Relaxed structures: I41/amd Sn(101) on Fm-3m PaN(111)

2 cells of Sn(101) on 4 of PaN(111), with [010] along [1-21]; the film is strained by +5.0% and +3.6% in the plane and −3.8% along its normal. The learned potential PET-MAD placed the film on the substrate, for up to three pairs of terminations. DFT then relaxed up to 6 Å on each side of the interface, with the rest of the substrate held and the rest of the film rigid, and the same atoms of each slab alone.

The interface (N20Pa20Sn20), relaxed in r2SCAN+rVV10:
60
Lattice="0 6.0446 0 -6.9796 0 0 0 0 40.32" pbc="T T F"
N -5.234 3.009 7.19
N -1.744 3.009 7.19
N -6.979 6.032 7.19
N -3.489 6.032 7.19
Pa -6.975 2.002 8.06
Pa -3.486 2.002 8.06
Pa -5.231 5.025 8.06
Pa -1.741 5.025 8.06
N -5.235 1.002 9.707
N -1.745 1.002 9.707
N -3.49 4.025 9.707
N 0 4.025 9.707
Pa -5.224 3.016 11.037
Pa -1.735 3.016 11.037
Pa -6.969 6.039 11.037
Pa -3.479 6.039 11.037
N -3.49 2.015 12.486
N 0 2.015 12.486
N -5.235 5.037 12.486
N -1.745 5.037 12.486
Pa -5.235 1.007 13.91
Pa -1.745 1.007 13.91
Pa -3.49 4.03 13.91
Pa 0 4.03 13.91
N -6.978 0.008 15.342
N -3.488 0.009 15.343
N -5.234 3.03 15.342
N -1.742 3.03 15.342
Pa -6.975 2.032 16.771
Pa -3.484 2.032 16.771
Pa -5.233 5.055 16.77
Pa -1.746 5.053 16.772
N -5.232 1.028 18.204
N -1.754 1.026 18.199
N -6.973 4.048 18.201
N -3.47 4.056 18.202
Pa -3.513 0.031 19.642
Pa -0.025 0.027 19.619
Pa -1.712 3.041 19.636
Pa -5.197 3.064 19.619
Sn -6.425 1.767 22.228
Sn -2.984 1.799 22.296
Sn -5.771 4.799 22.252
Sn -2.191 4.825 22.26
Sn -4.536 4.823 24.928
Sn -4.353 1.801 24.963
Sn -0.628 1.823 25.021
Sn -1.427 4.846 25.14
Sn -2.662 1.814 27.486
Sn -6.152 4.837 27.486
Sn -6.554 1.814 28.058
Sn -3.064 4.836 28.058
Sn -4.386 1.812 30.264
Sn -0.896 4.834 30.264
Sn -1.236 1.812 30.694
Sn -4.726 4.835 30.694
Sn -6.018 1.814 32.867
Sn -2.528 4.837 32.867
Sn -3.044 1.815 33.165
Sn -6.534 4.838 33.165

The strained slab of I41/amd Sn(101) alone (Sn20), relaxed in r2SCAN+rVV10:
20
Lattice="0 6.0446 0 -6.9796 0 0 0 0 24" pbc="T T F"
Sn -6.05 1.995 6.517
Sn -2.559 5.016 6.517
Sn -3.047 1.993 6.706
Sn -6.537 5.017 6.706
Sn -0.948 1.996 9.024
Sn -4.437 5.015 9.025
Sn -4.746 1.992 9.399
Sn -1.255 5.017 9.398
Sn -2.585 1.996 11.701
Sn -6.075 5.018 11.701
Sn -6.477 1.995 12.274
Sn -2.987 5.018 12.274
Sn -4.309 1.993 14.479
Sn -0.819 5.016 14.479
Sn -1.159 1.994 14.91
Sn -4.649 5.017 14.91
Sn -5.941 1.996 17.082
Sn -2.451 5.018 17.082
Sn -2.967 1.997 17.38
Sn -6.456 5.019 17.38
